Relaxed structures from a DFT study of one HF molecule in amorphous silicon oxycarbide with 9% C and no H (modelled as Si42C10O64)

They can include metastable forms, forms that only their symmetry keeps from distorting, and reference structures, such as a clean host or a free molecule. Many lattices were held, and may come from another functional. Learned potentials proposed many of the starting structures, and made any amorphous part.

A cell of the film with one added HF (10 C, 1 F, 1 H, 64 O and 42 Si atoms), relaxed in r2SCAN+rVV10:
118
Lattice="12.1767 0.158 0.2167 0.1586 11.6059 -0.4266 0.2166 -0.4225 12.1184" pbc="T T T"
Si 0.817 10.445 -0.29
Si 2.371 4.034 0.126
O 7.159 9.563 0.192
Si 4.477 6.001 0.272
C 4.908 7.829 0.522
C 3.71 2.778 0.557
Si 3.111 8.577 0.639
Si 11.933 4.817 0.843
Si 5.442 3.27 0.923
O 3.478 0.124 1.018
O 10.761 5.898 1.03
O 6.416 1.941 1.065
C 11.383 3.041 1.138
C 1.697 7.422 1.113
Si 9.434 2.86 1.231
O 0.569 10.068 1.265
C 8.335 4.504 1.384
F 10.358 0.106 1.478
H 10.128 10.957 1.494
C 1.291 4.512 1.687
Si 7.679 9.898 1.653
Si 3.14 1.517 1.782
O 3.811 5.734 1.823
O 7.606 11.46 1.763
O 3.162 9.616 1.886
Si 9.544 5.658 2.016
Si 0.59 8.624 1.982
O 9.257 9.677 2.03
O 1.573 1.717 2.184
O 11.288 8.157 2.209
Si 2.23 6.028 2.279
Si 5.739 7.731 2.3
Si 7.268 1.413 2.375
Si 0.514 2.943 2.39
O 5.71 3.866 2.443
O 8.936 7.089 2.397
O 8.733 2.099 2.513
O 6.397 6.295 2.583
O 6.911 8.834 2.575
Si 7.005 4.789 2.715
Si 9.824 8.368 2.792
O 5.247 10.84 2.993
O 3.917 1.549 3.206
Si 4.068 9.735 3.199
O 10.193 4.927 3.328
O 4.646 8.225 3.419
O 0.949 8.829 3.551
O 6.464 1.514 3.794
O 2.024 6.507 3.857
Si 5.064 0.754 4.029
O 12.214 3.083 4.167
O 7.706 4.552 4.171
O 9.795 8.438 4.397
O 3.157 10.306 4.373
Si 9.266 4.617 4.638
Si 1.136 7.664 4.662
O 9.824 3.237 5.278
O 11.895 7.122 5.26
O 9.51 5.935 5.545
Si 10.304 7.358 5.499
Si 3.46 11.395 5.538
O 4.683 0.569 5.606
Si 11.414 2.978 5.584
O 2.131 0.895 5.955
O 1.7 8.42 5.998
O 11.745 1.583 6.359
O 11.794 4.146 6.652
O 9.954 8.025 6.907
O 3.333 10.451 6.863
O 0.796 10.89 6.943
Si 0.862 0.869 6.969
Si 1.894 9.662 7.056
Si 11.143 4.54 8.097
O 1.321 1.822 8.204
O 9.591 4.022 8.235
O 11.292 6.147 8.203
Si 10.332 7.434 8.353
O 1.849 9.041 8.539
O 2.358 4.337 8.802
O 7.05 3.336 9.122
O 11.014 8.713 9.057
Si 1.322 3.112 9.226
O 4.962 4.916 9.163
O 9.036 6.896 9.169
O 3.363 6.961 9.211
Si 8.666 3.268 9.341
O 11.987 3.852 9.286
O 9.149 1.718 9.451
Si 3.436 5.338 9.538
Si 2.319 8.119 9.765
O 4.654 2.459 9.961
Si 5.709 3.716 9.974
O 9.877 10.948 10.109
O 6.902 7.876 10.235
O 1.153 7.156 10.395
Si 10.577 9.508 10.393
O 3.61 0.142 10.578
Si 8.434 7.414 10.572
Si 9.878 0.947 10.679
O 11.463 1.304 10.682
O 8.864 4.011 10.768
Si 3.553 1.725 10.922
C 1.808 2.46 10.914
O 5.305 9.819 10.989
O 9.507 8.52 11.115
O 11.928 9.678 11.224
C 2.675 9.198 11.272
Si 3.9 10.566 11.254
O 0.518 4.932 11.367
C 3.188 5.196 11.367
Si 6.121 8.529 11.5
Si 0.367 1.457 11.645
Si 1.584 6.151 11.6
O 8.233 6.292 11.727
C 6.065 4.255 11.789
Si 7.912 4.697 11.905
O 9.237 1.549 12.044
O 0.997 0.016 12.081

A cell of the film with one added HF (10 C, 1 F, 1 H, 64 O and 42 Si atoms), relaxed in r2SCAN+rVV10:
118
Lattice="12.1767 0.158 0.2167 0.1586 11.6059 -0.4266 0.2166 -0.4225 12.1184" pbc="T T T"
Si 0.818 10.466 -0.27
O 0.762 0.465 0.002
Si 2.381 4.064 0.142
O 7.178 9.567 0.169
Si 4.48 6.04 0.271
C 4.912 7.861 0.522
C 3.724 2.804 0.574
Si 3.114 8.606 0.662
Si 5.452 3.303 0.935
Si 11.941 4.841 0.851
O 3.489 0.147 1.02
O 10.742 5.894 1.022
O 6.464 2.013 1.099
C 11.404 3.058 1.148
C 1.705 7.451 1.137
Si 9.462 2.874 1.245
O 0.533 10.095 1.28
C 8.332 4.504 1.409
Si 7.727 9.903 1.626
C 1.295 4.545 1.695
O 7.592 11.468 1.715
Si 3.162 1.535 1.798
O 3.825 5.777 1.818
O 3.173 9.65 1.905
Si 9.55 5.667 2.038
Si 0.578 8.648 2.004
O 9.276 9.669 2.007
O 1.602 1.746 2.212
O 11.301 8.128 2.248
Si 2.248 6.046 2.319
Si 5.753 7.758 2.295
Si 7.311 1.411 2.384
Si 0.546 2.976 2.412
O 8.944 7.087 2.438
O 8.799 2.062 2.517
O 5.678 3.908 2.486
O 6.921 8.856 2.549
O 6.403 6.315 2.587
Si 7.015 4.817 2.737
Si 9.826 8.392 2.798
O 5.28 10.838 3.022
O 3.977 1.541 3.197
Si 4.087 9.749 3.216
O 10.203 4.921 3.337
H 4.261 4.091 3.445
O 4.659 8.236 3.42
O 0.938 8.888 3.569
O 6.51 1.517 3.805
F 3.429 4.18 3.904
O 2.018 6.573 3.871
Si 5.107 0.753 4.044
O 12.218 3.104 4.177
O 7.714 4.565 4.189
O 9.788 8.473 4.408
O 3.184 10.321 4.397
Si 9.28 4.637 4.656
Si 1.131 7.718 4.676
O 9.834 3.258 5.302
O 11.895 7.171 5.282
O 9.52 5.964 5.547
Si 10.302 7.398 5.508
O 4.711 0.589 5.621
Si 11.43 3.002 5.597
Si 3.485 11.418 5.554
O 2.155 0.917 5.964
O 1.703 8.463 6.015
O 11.766 1.609 6.372
O 11.804 4.169 6.667
O 9.949 8.046 6.925
O 3.35 10.483 6.885
Si 0.887 0.899 6.978
O 0.812 10.927 6.966
Si 1.907 9.698 7.076
Si 11.158 4.561 8.113
O 1.346 1.854 8.213
O 11.305 6.167 8.215
O 9.605 4.044 8.262
Si 10.341 7.449 8.364
O 1.859 9.076 8.559
O 2.371 4.366 8.812
O 7.063 3.371 9.143
O 11.038 8.72 9.073
Si 1.34 3.14 9.235
O 4.972 4.947 9.184
O 9.045 6.905 9.178
O 3.368 6.991 9.228
O 12.002 3.873 9.302
Si 8.677 3.29 9.364
O 9.151 1.737 9.474
Si 3.442 5.368 9.551
Si 2.323 8.147 9.782
O 4.668 2.483 9.974
Si 5.717 3.744 9.99
O 9.886 10.961 10.096
O 6.897 7.872 10.233
O 1.156 7.19 10.417
Si 10.578 9.52 10.397
O 3.613 0.169 10.587
Si 8.433 7.425 10.576
Si 9.902 0.956 10.678
O 11.485 1.324 10.678
O 8.877 4.001 10.807
Si 3.565 1.751 10.935
C 1.823 2.487 10.927
O 5.308 9.838 10.981
O 9.508 8.532 11.108
C 2.674 9.227 11.291
O 11.898 9.738 11.266
Si 3.907 10.588 11.258
O 0.525 4.964 11.379
C 3.192 5.224 11.377
Si 6.127 8.548 11.495
Si 0.382 1.487 11.649
Si 1.59 6.184 11.624
O 8.246 6.302 11.736
C 6.072 4.284 11.808
Si 7.92 4.712 11.926
O 9.297 1.5 12.085

A cell of the film with one added HF (10 C, 1 F, 1 H, 64 O and 42 Si atoms), relaxed in r2SCAN+rVV10:
118
Lattice="12.1767 0.158 0.2167 0.1586 11.6059 -0.4266 0.2166 -0.4225 12.1184" pbc="T T T"
Si 0.819 10.443 -0.289
Si 2.379 4.034 0.118
O 7.19 9.492 0.172
Si 4.482 6.001 0.261
C 4.903 7.825 0.514
C 3.719 2.779 0.551
Si 3.114 8.577 0.636
Si 11.931 4.816 0.832
Si 5.452 3.275 0.921
O 3.476 0.127 1.017
O 6.447 1.962 1.044
O 10.746 5.88 1.016
C 11.393 3.034 1.126
C 1.693 7.428 1.105
Si 9.443 2.854 1.219
O 0.54 10.079 1.266
C 8.331 4.483 1.389
Si 7.715 9.873 1.627
C 1.289 4.517 1.681
O 7.571 11.438 1.673
Si 3.152 1.523 1.781
O 3.808 5.732 1.811
O 3.156 9.619 1.879
Si 9.541 5.644 2.02
Si 0.574 8.626 1.974
O 9.263 9.657 2.026
O 1.586 1.725 2.185
O 11.294 8.12 2.217
Si 7.29 1.383 2.34
Si 2.232 6.033 2.255
Si 5.745 7.733 2.294
Si 0.522 2.946 2.386
O 5.701 3.863 2.442
O 8.939 7.07 2.413
O 8.78 2.031 2.482
O 6.402 6.293 2.556
O 6.9 8.844 2.562
Si 6.993 4.785 2.728
Si 9.823 8.368 2.784
O 5.245 10.839 2.98
O 3.938 1.555 3.198
Si 4.071 9.736 3.189
O 10.201 4.905 3.321
O 4.637 8.22 3.405
O 0.962 8.823 3.539
O 6.495 1.491 3.764
O 2.087 6.517 3.863
Si 5.086 0.752 4.014
O 12.216 3.08 4.16
O 7.714 4.547 4.172
O 9.818 8.428 4.394
O 3.165 10.305 4.369
Si 9.274 4.609 4.637
H 3.622 5.968 4.676
Si 1.148 7.674 4.659
F 4.384 5.543 5.03
O 11.923 7.104 5.243
O 9.829 3.226 5.277
O 9.536 5.925 5.542
Si 10.328 7.348 5.488
Si 3.482 11.397 5.528
O 4.706 0.567 5.593
Si 11.42 2.971 5.579
O 2.153 0.897 5.946
O 1.72 8.42 5.992
O 11.762 1.577 6.35
O 11.799 4.137 6.65
O 10 8.019 6.9
O 3.354 10.455 6.856
O 0.816 10.89 6.931
Si 0.883 0.868 6.957
Si 1.917 9.667 7.05
Si 11.152 4.528 8.097
O 1.339 1.818 8.196
O 9.6 4.015 8.242
O 11.308 6.132 8.209
Si 10.353 7.423 8.349
O 1.865 9.047 8.533
O 2.364 4.338 8.794
O 7.057 3.337 9.121
O 9.04 6.896 9.144
O 11.051 8.691 9.061
Si 1.337 3.108 9.215
O 4.969 4.917 9.162
O 3.367 6.963 9.21
Si 8.67 3.258 9.342
O 11.997 3.837 9.283
O 9.149 1.706 9.446
Si 3.443 5.338 9.528
Si 2.325 8.121 9.76
O 4.662 2.456 9.954
Si 5.714 3.716 9.97
O 9.891 10.933 10.075
O 6.889 7.849 10.215
O 1.154 7.166 10.392
Si 10.58 9.492 10.381
O 3.62 0.138 10.578
Si 8.427 7.402 10.55
Si 9.898 0.929 10.653
O 11.482 1.298 10.655
O 8.871 3.968 10.785
Si 3.565 1.722 10.918
C 1.819 2.457 10.907
O 5.317 9.816 11.005
O 9.507 8.505 11.085
C 2.675 9.202 11.27
O 11.895 9.707 11.26
Si 3.911 10.564 11.257
O 0.518 4.935 11.36
C 3.189 5.197 11.358
Si 6.128 8.509 11.492
Si 0.376 1.462 11.627
Si 1.585 6.152 11.59
O 8.247 6.27 11.701
C 6.067 4.256 11.784
Si 7.916 4.683 11.906
O 0.974 0.018 12.098
O 9.293 1.478 12.057

A cell of the film with one added HF (10 C, 1 F, 1 H, 64 O and 42 Si atoms), relaxed in r2SCAN+rVV10:
118
Lattice="11.4653 -0.0098 0.0348 -0.0104 11.7536 -0.1837 0.0364 -0.1831 11.8966" pbc="T T T"
Si 0.858 6.27 -0.058
Si 11.264 8.888 -0.073
O 1.064 7.877 -0.021
Si 8.119 8.594 0.119
O 3.343 0.607 0.282
Si 2.542 3.959 0.337
Si 5.299 9.466 0.254
O 9.246 5.422 0.532
O 0.18 10.326 0.478
Si 5.562 3.94 0.602
O 1.117 3.338 0.83
Si 8.698 3.958 0.954
C 9.778 8.255 0.96
O 3.907 9.231 1.101
C 6.904 9.498 1.215
Si 9.973 6.471 1.541
C 3.887 3.931 1.6
C 7.867 1.147 1.675
C 0.259 5.883 1.676
C 7.017 4.072 1.791
Si 3.128 0.203 1.851
O 4.107 6.782 1.943
O 11.14 0.589 2.003
Si 0.158 3.965 2.004
Si 0.362 10.891 1.98
Si 7.478 11.16 2.012
C 9.926 3.238 2.123
O 1.956 10.963 2.141
O 9.064 10.806 2.224
O 4.548 11.42 2.198
Si 9.768 1.371 2.332
Si 3.738 8.293 2.417
O 6.782 6.856 2.489
Si 9.62 9.302 2.526
O 2.834 1.556 2.635
Si 6.955 2.464 2.742
Si 6.851 8.452 2.734
Si 3.881 5.401 2.758
O 2.141 8.114 2.867
Si 3.898 2.684 3.034
O 9.34 6.205 3.032
O 11.12 9.754 3.014
Si 6.72 5.368 3.134
Si 1.219 6.727 3.128
O 5.424 2.121 3.196
O 8.368 8.715 3.428
O 0.816 3.55 3.453
C 5.225 8.957 3.539
O 6.714 11.286 3.486
O 5.206 5.018 3.6
Si 5.152 10.791 3.558
Si 9.436 3.155 3.937
O 9.92 1.561 4.044
C 2.471 5.677 3.98
O 7.824 2.868 4.078
O 0.029 6.791 4.277
H 11.227 0.796 4.523
O 3.249 3.162 4.473
Si 10.07 6.022 4.483
F 0.555 0.264 4.564
Si 1.875 4.048 4.578
O 7.416 5.415 4.605
O 10.023 4.394 4.802
O 4.167 11.234 4.768
O 4.573 6.984 5.118
Si 5.473 8.283 5.237
Si 3.066 6.605 5.463
O 9.318 6.738 5.706
O 6.935 7.776 5.707
Si 7.737 6.38 5.863
O 2.142 7.907 5.882
O 1.129 4.095 6.037
Si 4.13 10.661 6.289
O 4.967 9.278 6.384
O 3.379 5.769 6.831
O 2.675 10.303 6.897
O 7.494 5.594 7.238
Si 1.981 8.862 7.22
O 5.02 -0.031 7.267
Si 0.896 4.461 7.609
O 0.467 9.18 7.703
O 1.253 6.007 8.037
O 10.834 4.549 8.199
Si 2.825 6.372 8.241
O 2.835 7.995 8.361
O 1.907 3.497 8.454
O 10.302 7.311 8.532
O 9.484 10.053 8.613
Si 5.795 0.052 8.655
O 6.624 1.435 8.685
Si 10.667 8.887 8.735
O 4.575 3.077 8.848
Si 7.462 5.345 8.832
O 6.869 10.629 8.771
Si 10.43 5.818 9.211
O 7.014 3.869 9.261
Si 3.227 3.779 9.363
O 3.457 5.419 9.38
O 6.367 6.391 9.414
Si 6 2.669 9.535
O 8.888 5.513 9.557
Si 8.256 10.525 9.631
O 4.558 0.208 9.716
O 11.09 8.994 10.273
O 11.36 5.783 10.583
O 8.297 0.163 10.745
O 8.245 9.272 10.652
O 3.024 3.105 10.828
Si 6.083 6.591 10.993
O 5.237 7.979 11.148
Si 4.759 0.464 11.305
C 5.907 2.057 11.375
O 5.44 10.766 11.494
O 8.625 2.759 11.557
O 5.549 5.144 11.573
Si 7.718 1.392 11.721
O 7.494 6.967 11.697
O 2.304 5.323 11.758

A cell of the film with one added HF (10 C, 1 F, 1 H, 64 O and 42 Si atoms), relaxed in r2SCAN+rVV10:
118
Lattice="11.4653 -0.0098 0.0348 -0.0104 11.7536 -0.1837 0.0364 -0.1831 11.8966" pbc="T T T"
Si 0.855 6.266 -0.054
Si 11.259 8.873 -0.097
O 1.064 7.873 -0.012
Si 8.112 8.596 0.118
Si 5.277 9.475 0.242
O 3.349 0.64 0.293
Si 2.535 3.952 0.339
O 0.148 10.339 0.412
O 9.247 5.421 0.533
Si 5.563 3.939 0.597
O 1.11 3.335 0.831
Si 8.701 3.954 0.958
C 9.779 8.253 0.954
O 3.907 9.226 1.117
C 6.892 9.497 1.208
Si 9.972 6.47 1.543
C 3.883 3.923 1.598
C 7.862 1.151 1.677
C 0.259 5.881 1.679
Si 3.12 0.206 1.847
C 7.015 4.076 1.785
O 4.106 6.775 1.944
Si 0.345 10.888 1.905
O 11.151 0.595 2.03
Si 0.15 3.959 2.007
Si 7.471 11.165 2.002
C 9.924 3.24 2.131
O 1.93 10.971 2.125
O 9.059 10.806 2.199
O 4.528 11.411 2.207
Si 9.771 1.37 2.376
Si 3.743 8.286 2.425
O 6.78 6.857 2.486
Si 9.618 9.308 2.515
O 2.822 1.544 2.66
Si 6.95 2.469 2.74
Si 6.851 8.453 2.727
Si 3.884 5.392 2.755
O 2.146 8.112 2.881
Si 3.894 2.678 3.035
O 9.341 6.211 3.034
O 11.126 9.78 2.988
Si 6.723 5.367 3.133
Si 1.222 6.722 3.131
O 5.417 2.115 3.188
O 8.37 8.719 3.42
O 0.822 3.553 3.451
C 5.229 8.954 3.547
O 6.709 11.284 3.48
O 5.209 5.01 3.596
Si 5.15 10.786 3.557
Si 9.42 3.142 3.95
C 2.479 5.673 3.982
O 9.873 1.557 4.053
O 7.794 2.905 4.08
O 0.034 6.784 4.282
O 3.249 3.158 4.478
Si 10.071 6.015 4.484
Si 1.876 4.047 4.577
O 7.41 5.439 4.607
O 10.015 4.392 4.806
O 4.162 11.222 4.774
O 4.595 6.973 5.117
Si 5.483 8.281 5.242
Si 3.088 6.592 5.458
O 9.325 6.745 5.705
O 6.946 7.794 5.723
Si 7.745 6.393 5.866
O 2.16 7.891 5.891
O 1.133 4.093 6.037
Si 4.135 10.651 6.295
O 4.951 9.258 6.396
O 3.405 5.771 6.836
O 2.668 10.298 6.893
O 7.501 5.606 7.24
Si 1.968 8.86 7.203
O 5.022 -0.042 7.271
Si 0.89 4.457 7.605
O 0.456 9.165 7.681
O 1.257 6.009 8.014
O 10.833 4.548 8.204
Si 2.826 6.351 8.235
O 2.824 7.991 8.379
O 1.905 3.501 8.453
O 10.289 7.295 8.502
O 9.482 10.048 8.608
Si 5.801 0.06 8.657
O 6.629 1.443 8.673
Si 10.651 8.87 8.715
O 4.575 3.081 8.848
Si 7.458 5.349 8.832
O 6.871 10.631 8.772
Si 10.421 5.815 9.211
O 7.01 3.874 9.254
Si 3.225 3.773 9.368
O 3.449 5.418 9.388
O 6.36 6.394 9.412
Si 6.002 2.669 9.533
O 8.882 5.514 9.566
Si 8.258 10.528 9.633
O 4.57 0.232 9.714
H 3.021 8.944 9.799
O 11.094 8.944 10.245
F 2.969 9.675 10.399
O 11.361 5.793 10.576
O 8.251 9.272 10.65
O 8.3 0.165 10.744
O 3.016 3.099 10.829
Si 6.078 6.592 10.994
O 5.226 7.978 11.14
Si 4.758 0.471 11.305
C 5.909 2.064 11.372
O 5.452 10.787 11.51
O 8.63 2.76 11.556
O 5.539 5.146 11.571
Si 7.721 1.394 11.725
O 7.489 6.968 11.694
O 2.299 5.317 11.756

A cell of the film with one added HF (10 C, 1 F, 1 H, 64 O and 42 Si atoms), relaxed in r2SCAN+rVV10:
118
Lattice="11.4653 -0.0098 0.0348 -0.0104 11.7536 -0.1837 0.0364 -0.1831 11.8966" pbc="T T T"
Si 0.854 6.271 -0.057
Si 11.249 8.871 -0.092
O 1.062 7.879 -0.009
Si 8.119 8.596 0.126
O 3.342 0.618 0.284
Si 2.538 3.958 0.337
Si 5.297 9.466 0.258
O 0.166 10.339 0.402
O 9.249 5.417 0.539
Si 5.562 3.941 0.602
O 1.114 3.336 0.833
Si 8.7 3.953 0.961
C 9.779 8.258 0.97
O 3.903 9.228 1.105
C 6.9 9.497 1.218
Si 9.972 6.472 1.547
C 3.884 3.929 1.6
C 7.863 1.147 1.673
C 0.258 5.881 1.679
Si 3.125 0.208 1.849
C 7.016 4.072 1.792
O 4.109 6.78 1.944
Si 0.353 10.882 1.899
O 11.155 0.592 2.024
Si 0.156 3.962 2.009
Si 7.476 11.161 2.009
C 9.927 3.229 2.132
O 1.936 10.974 2.126
O 9.067 10.812 2.201
O 4.533 11.413 2.204
Si 9.767 1.361 2.343
Si 3.74 8.29 2.421
O 6.78 6.856 2.494
Si 9.623 9.317 2.544
O 2.826 1.551 2.65
Si 6.949 2.464 2.74
Si 6.854 8.452 2.737
Si 3.881 5.399 2.759
O 2.143 8.114 2.871
Si 3.894 2.685 3.036
O 9.338 6.199 3.036
O 11.143 9.776 2.978
Si 6.72 5.366 3.138
Si 1.22 6.725 3.13
O 5.417 2.116 3.19
O 8.369 8.715 3.426
O 0.82 3.553 3.455
C 5.227 8.957 3.544
O 6.708 11.293 3.478
O 5.206 5.011 3.6
Si 5.152 10.789 3.56
Si 9.42 3.144 3.943
O 9.878 1.542 4.046
C 2.475 5.678 3.981
O 7.803 2.879 4.082
O 0.029 6.782 4.279
O 3.246 3.16 4.477
Si 10.069 6.012 4.487
Si 1.876 4.054 4.58
O 7.412 5.419 4.61
O 10.017 4.383 4.805
O 4.163 11.229 4.773
H 9.617 0.205 4.975
O 4.58 6.98 5.118
Si 5.478 8.281 5.242
F 9.464 11.089 5.162
Si 3.072 6.604 5.464
O 9.321 6.731 5.71
O 6.939 7.777 5.713
Si 7.74 6.381 5.867
O 2.146 7.906 5.88
O 1.131 4.098 6.039
Si 4.133 10.654 6.294
O 4.963 9.27 6.391
O 3.382 5.769 6.833
O 2.67 10.302 6.891
O 7.495 5.594 7.242
Si 1.979 8.858 7.218
O 5.017 -0.035 7.272
Si 0.896 4.46 7.611
O 0.464 9.173 7.695
O 1.254 6.006 8.038
O 10.835 4.544 8.202
Si 2.826 6.372 8.242
O 2.834 7.995 8.361
O 1.909 3.496 8.453
O 10.289 7.296 8.497
O 9.481 10.047 8.616
Si 5.797 0.05 8.657
O 6.623 1.434 8.685
Si 10.654 8.872 8.711
O 4.575 3.076 8.849
Si 7.463 5.345 8.835
O 6.865 10.624 8.78
Si 10.427 5.817 9.205
O 7.013 3.869 9.262
Si 3.227 3.779 9.364
O 3.457 5.419 9.381
O 6.368 6.392 9.418
Si 6 2.667 9.535
O 8.888 5.511 9.563
Si 8.257 10.523 9.632
O 4.558 0.209 9.718
O 11.078 8.937 10.251
O 11.357 5.795 10.58
O 8.298 0.163 10.745
O 8.247 9.276 10.661
O 3.021 3.105 10.829
Si 6.084 6.592 10.997
O 5.237 7.979 11.152
Si 4.761 0.468 11.306
C 5.907 2.058 11.375
O 5.433 10.768 11.501
O 8.629 2.758 11.56
O 5.547 5.146 11.576
Si 7.72 1.391 11.72
O 7.495 6.968 11.702
O 2.299 5.322 11.757

A cell of the film with one added HF (10 C, 1 F, 1 H, 64 O and 42 Si atoms), relaxed in r2SCAN+rVV10:
118
Lattice="11.4653 -0.0098 0.0348 -0.0104 11.7536 -0.1837 0.0364 -0.1831 11.8966" pbc="T T T"
Si 0.855 6.284 -0.064
O 1.048 7.894 -0.021
Si 8.099 8.59 0.111
O 3.342 0.634 0.273
Si 2.532 3.966 0.336
Si 5.287 9.465 0.252
O 0.112 10.337 0.339
O 9.241 5.419 0.526
Si 5.551 3.94 0.602
O 1.108 3.346 0.83
C 9.76 8.25 0.946
Si 8.695 3.957 0.961
O 3.897 9.225 1.103
C 6.891 9.499 1.214
Si 9.966 6.473 1.527
C 3.874 3.932 1.605
C 7.854 1.155 1.684
C 0.255 5.893 1.675
Si 3.112 0.21 1.83
C 7.006 4.073 1.79
Si 0.328 10.881 1.834
O 4.101 6.78 1.945
O 11.136 0.591 1.977
Si 0.147 3.969 2.004
Si 7.468 11.168 2.004
C 9.92 3.241 2.13
O 1.912 10.97 2.056
O 9.054 10.808 2.202
O 4.515 11.409 2.201
Si 9.768 1.366 2.359
Si 3.735 8.291 2.419
O 6.781 6.858 2.501
Si 9.615 9.308 2.498
O 2.813 1.544 2.649
Si 6.942 2.465 2.747
Si 6.851 8.456 2.732
Si 3.873 5.401 2.764
O 2.139 8.121 2.877
O 11.133 9.777 2.935
Si 3.88 2.68 3.033
O 9.33 6.196 3.021
Si 6.711 5.362 3.125
Si 1.216 6.733 3.13
O 5.406 2.119 3.189
O 8.376 8.717 3.42
O 0.814 3.574 3.454
C 5.222 8.956 3.541
O 6.701 11.287 3.477
O 5.2 5.027 3.608
Si 5.142 10.79 3.554
Si 9.419 3.121 3.946
O 9.886 1.542 4.037
C 2.471 5.691 3.99
O 7.796 2.882 4.086
O 0.015 6.785 4.283
O 3.237 3.163 4.473
Si 10.071 5.981 4.451
Si 1.872 4.062 4.583
O 7.419 5.399 4.597
O 10.002 4.378 4.811
O 4.169 11.237 4.775
O 4.585 6.992 5.152
Si 5.486 8.29 5.238
Si 3.074 6.608 5.479
O 9.305 6.722 5.685
O 6.95 7.764 5.696
Si 7.7 6.348 5.859
O 2.16 7.911 5.919
O 1.13 4.109 6.042
H 9.714 8.029 6.219
Si 4.181 10.676 6.301
O 5.036 9.305 6.387
F 9.879 8.93 6.581
O 3.387 5.739 6.828
O 2.74 10.302 6.926
O 7.499 5.582 7.243
O 5.064 0.001 7.259
Si 2.05 8.862 7.272
Si 0.912 4.462 7.619
O 0.584 9.206 7.822
O 1.286 6.002 8.062
O 10.85 4.545 8.204
Si 2.865 6.351 8.247
O 1.923 3.485 8.45
O 10.313 7.269 8.423
O 2.93 7.968 8.371
Si 10.625 8.884 8.611
Si 5.825 0.068 8.658
O 6.657 1.448 8.704
O 9.525 10.151 8.691
Si 7.469 5.352 8.847
O 6.884 10.641 8.781
O 4.586 3.055 8.853
Si 10.441 5.828 9.195
O 7.016 3.882 9.282
Si 3.24 3.761 9.366
O 3.492 5.395 9.384
O 6.367 6.399 9.412
Si 6.013 2.672 9.549
O 8.897 5.532 9.557
O 4.575 0.22 9.708
Si 8.265 10.547 9.658
O 10.981 8.83 10.203
O 11.358 5.794 10.578
O 8.201 9.268 10.648
O 8.281 0.169 10.784
O 3.022 3.103 10.835
Si 6.066 6.591 10.992
O 5.221 7.979 11.146
Si 4.761 0.473 11.299
C 5.902 2.064 11.384
O 5.419 10.768 11.498
O 8.618 2.764 11.561
O 5.531 5.143 11.571
Si 7.709 1.401 11.742
O 7.472 6.959 11.707
Si 11.249 8.675 11.746
O 2.299 5.331 11.753

A cell of the film with one added HF (10 C, 1 F, 1 H, 64 O and 42 Si atoms), relaxed in r2SCAN+rVV10:
118
Lattice="11.4653 -0.0098 0.0348 -0.0104 11.7536 -0.1837 0.0364 -0.1831 11.8966" pbc="T T T"
Si 0.838 6.245 -0.062
Si 11.241 8.854 -0.091
O 1.046 7.853 -0.024
Si 8.101 8.577 0.125
O 3.327 0.608 0.306
Si 2.517 3.937 0.335
Si 5.282 9.453 0.261
O 0.171 10.307 0.426
O 9.232 5.402 0.533
Si 5.552 3.923 0.597
O 1.096 3.316 0.831
Si 8.689 3.935 0.959
C 9.766 8.237 0.962
O 3.886 9.222 1.108
C 6.886 9.482 1.222
Si 9.958 6.45 1.542
C 3.867 3.914 1.596
C 7.85 1.132 1.682
C 0.245 5.862 1.676
C 7.002 4.057 1.787
Si 3.107 0.195 1.869
O 4.089 6.77 1.935
Si 0.336 10.866 1.919
O 11.137 0.569 2.025
Si 0.14 3.941 2.008
Si 7.462 11.149 2.016
C 9.915 3.22 2.131
O 9.049 10.787 2.214
O 1.918 10.964 2.158
O 4.519 11.403 2.219
Si 9.763 1.351 2.378
Si 3.722 8.279 2.42
O 6.763 6.84 2.489
Si 9.605 9.288 2.527
O 2.811 1.54 2.675
Si 6.943 2.453 2.746
Si 3.866 5.389 2.748
Si 6.837 8.434 2.738
O 2.124 8.1 2.868
Si 3.888 2.674 3.023
O 9.325 6.192 3.031
O 11.112 9.76 2.999
Si 6.709 5.349 3.135
Si 1.201 6.709 3.124
O 5.405 2.107 3.192
O 0.832 3.523 3.444
O 8.357 8.699 3.43
C 5.208 8.939 3.547
O 6.697 11.267 3.492
O 5.189 5.002 3.59
Si 5.137 10.771 3.571
Si 9.413 3.123 3.953
C 2.46 5.663 3.975
O 9.874 1.539 4.054
O 7.792 2.882 4.079
O 0.014 6.771 4.274
O 3.263 3.16 4.496
Si 10.053 6 4.482
Si 1.859 4.044 4.579
O 7.404 5.414 4.601
O 10.015 4.375 4.8
O 4.147 11.21 4.783
O 4.562 6.96 5.123
Si 5.46 8.26 5.244
Si 3.052 6.591 5.46
H 4.682 3.394 5.666
O 9.306 6.726 5.703
O 6.924 7.765 5.71
Si 7.725 6.365 5.865
O 2.124 7.89 5.877
O 1.119 4.075 6.036
F 5.48 3.459 6.16
Si 4.113 10.632 6.303
O 4.945 9.248 6.395
O 3.349 5.744 6.823
O 2.648 10.278 6.897
O 7.495 5.596 7.246
Si 1.957 8.834 7.221
O 4.991 -0.059 7.286
Si 0.871 4.436 7.61
O 0.439 9.149 7.692
O 1.231 5.981 8.039
O 10.81 4.521 8.198
Si 2.804 6.342 8.238
O 1.883 3.467 8.448
O 2.811 7.965 8.359
O 10.27 7.276 8.518
O 9.457 10.025 8.609
Si 5.772 0.029 8.67
O 6.608 1.405 8.698
Si 10.634 8.852 8.72
Si 7.438 5.325 8.831
O 6.843 10.601 8.784
O 4.541 3.028 8.868
Si 10.401 5.788 9.21
O 6.981 3.853 9.257
Si 3.201 3.746 9.365
O 3.436 5.386 9.373
O 6.349 6.378 9.418
Si 5.978 2.646 9.529
O 8.863 5.481 9.568
Si 8.235 10.505 9.635
O 4.534 0.185 9.732
O 11.065 8.946 10.256
O 11.339 5.762 10.579
O 8.28 0.142 10.749
O 8.233 9.254 10.659
O 2.985 3.076 10.83
Si 6.066 6.577 10.997
O 5.22 7.966 11.156
Si 4.742 0.456 11.319
C 5.891 2.042 11.378
O 5.418 10.758 11.514
O 8.613 2.738 11.559
O 5.526 5.132 11.577
Si 7.705 1.373 11.728
O 7.477 6.951 11.703
O 2.285 5.302 11.754
